Relaxed surfaces of Hf3Os2BiIn (I4/mmm)

Miller indices refer to the conventional cell with roughly a = 4.6 Å, c = 28.0 Å. A slab's termination, or an adsorbate's site, needn't be the most stable one. Unless it was free, the lattice is the bulk crystal's, which may come from another functional.

A (001) slab (2 Bi, 6 Hf, 2 In and 4 Os atoms), relaxed in r2SCAN:
14
Lattice="4.5569 0 0 0 4.5569 0 0 0 26.0986" pbc="T T F"
Bi 0 0 7.323
In 2.278 2.278 7.74
Hf 2.278 0 9.784
Hf 0 2.278 9.784
Os 0 0 11.398
Os 2.278 2.278 11.388
Hf 2.278 0 13.049
Hf 0 2.278 13.049
Os 0 0 14.7
Os 2.278 2.278 14.711
Hf 2.278 0 16.314
Hf 0 2.278 16.314
In 2.278 2.278 18.358
Bi 0 0 18.775

A (001) slab with H added as an adsorbate (4 Bi, 1 H, 12 Hf, 4 In and 8 Os atoms), relaxed in r2SCAN with the first 16 atoms held:
29
Lattice="4.5569 4.5569 0 -4.5569 4.5569 0 0 0 26.0986" pbc="T T F"
Bi 0 0 6.073
Bi 0 4.557 6.073
In -2.278 2.278 6.49
In 2.278 2.278 6.49
Hf 0 2.278 8.534
Hf -2.278 4.557 8.534
Hf 2.278 4.557 8.534
Hf 0 6.835 8.534
Os 0 0 10.148
Os -2.278 2.278 10.138
Os 2.278 2.278 10.138
Os 0 4.557 10.148
Hf 0 2.278 11.799
Hf -2.278 4.557 11.799
Hf 2.278 4.557 11.799
Hf 0 6.835 11.799
Os 0 0 13.449
Os 2.278 2.278 13.427
Os 0 4.557 13.449
Os -2.278 2.278 13.482
Hf 0.04 2.278 15.075
Hf 2.278 4.517 15.075
Hf -2.278 4.597 15.075
Hf -0.04 6.835 15.075
In -2.278 2.278 17.015
In 2.278 2.278 17.307
Bi 0 0 17.482
Bi 0 4.557 17.482
H 2.278 2.278 19.039
